Relaxed structures from a DFT study of the reaction H* → H(g) (desorption of a radical) at a surface Ga atom on otherwise clean GaP(001)-2×4 with mixed dimers

They can include metastable forms and reference structures, such as a clean host or a free molecule. Learned potentials proposed many of the starting structures, and made any amorphous part.

A slab (Ga50H25P50, net moment 1 μB), relaxed in r2SCAN+rVV10 with the first 56 atoms held:
125
Lattice="15.3776 0 0 0 15.3776 0 0 0 22.5" pbc="T T F"
H 0.835 0 6
H 3.01 0 6
H 6.854 0 6
H 8.524 0 6
H 10.698 0 6
H 14.543 0 6
H 3.01 3.844 6
H 4.679 3.844 6
H 6.854 3.844 6
H 10.698 3.844 6
H 12.368 3.844 6
H 14.543 3.844 6
H 0.835 7.689 6
H 3.01 7.689 6
H 6.854 7.689 6
H 8.524 7.689 6
H 10.698 7.689 6
H 14.543 7.689 6
H 3.01 11.533 6
H 4.679 11.533 6
H 6.854 11.533 6
H 10.698 11.533 6
H 12.368 11.533 6
H 14.543 11.533 6
P 1.922 0 6.929
P 5.767 0 6.929
P 9.611 0 6.929
P 13.455 0 6.929
P 1.922 3.844 6.929
P 5.767 3.844 6.929
P 9.611 3.844 6.929
P 13.455 3.844 6.929
P 1.922 7.689 6.929
P 5.767 7.689 6.929
P 9.611 7.689 6.929
P 13.455 7.689 6.929
P 1.922 11.533 6.929
P 5.767 11.533 6.929
P 9.611 11.533 6.929
P 13.455 11.533 6.929
Ga 1.922 1.922 8.288
Ga 5.767 1.922 8.288
Ga 9.611 1.922 8.288
Ga 13.455 1.922 8.288
Ga 1.922 5.767 8.288
Ga 5.767 5.767 8.288
Ga 9.611 5.767 8.288
Ga 13.455 5.767 8.288
Ga 1.922 9.611 8.288
Ga 5.767 9.611 8.288
Ga 9.611 9.611 8.288
Ga 13.455 9.611 8.288
Ga 1.922 13.455 8.288
Ga 5.767 13.455 8.288
Ga 9.611 13.455 8.288
Ga 13.455 13.455 8.288
P 3.849 1.914 9.616
P 11.561 1.913 9.617
P 7.705 1.975 9.622
P 7.705 5.723 9.602
P 3.852 5.769 9.626
P 11.559 5.772 9.625
P 3.85 9.594 9.622
P 11.561 9.592 9.621
P 7.705 9.661 9.626
P 7.704 13.412 9.599
P 3.849 13.466 9.622
P 11.562 13.47 9.623
P 0.021 1.958 9.731
P 0.021 5.733 9.743
P 0.021 9.64 9.731
P 0.021 13.426 9.739
Ga 3.902 0.008 10.948
Ga 7.735 7.679 10.893
Ga 7.734 15.37 10.883
Ga 11.657 0.01 10.954
Ga 3.908 3.833 10.997
Ga 11.532 3.835 10.991
Ga 7.764 3.864 11.025
Ga 3.91 7.684 10.957
Ga 11.65 7.684 10.961
Ga 3.912 11.528 10.977
Ga 11.527 11.529 10.972
Ga 7.764 11.555 11.018
Ga 0.041 0.01 11.121
Ga 0.041 7.693 11.125
Ga 0.08 3.838 11.208
Ga 0.08 11.526 11.184
P 5.843 7.614 12.233
P 9.672 7.619 12.191
P 5.833 15.337 12.221
P 9.678 15.341 12.181
P 5.855 3.88 12.365
P 9.63 3.884 12.401
P 5.853 11.582 12.354
P 9.631 11.584 12.39
P 2.057 0.039 12.506
P 13.39 3.827 12.531
P 2.062 7.679 12.512
P 13.398 11.515 12.517
P 13.456 0.038 12.553
P 2.092 3.828 12.581
P 13.451 7.68 12.558
P 2.083 11.517 12.568
Ga 3.118 13.498 13.404
Ga 12.381 13.487 13.404
Ga 3.251 1.907 13.533
Ga 12.246 1.917 13.533
Ga 3.197 5.775 13.468
Ga 12.303 5.764 13.468
Ga 3.188 9.565 13.463
Ga 12.307 9.575 13.465
Ga 9.564 1.845 13.603
Ga 5.931 1.859 13.608
Ga 9.69 9.538 13.558
Ga 5.8 9.555 13.562
Ga 5.765 5.813 13.841
Ga 9.734 5.84 13.834
Ga 5.624 13.514 13.798
Ga 9.874 13.537 13.791
Ga 7.746 14.489 14.717
P 7.743 8.919 14.811
P 7.749 1.447 15.103
Ga 7.749 6.477 15.244
H 7.755 6.3 16.788
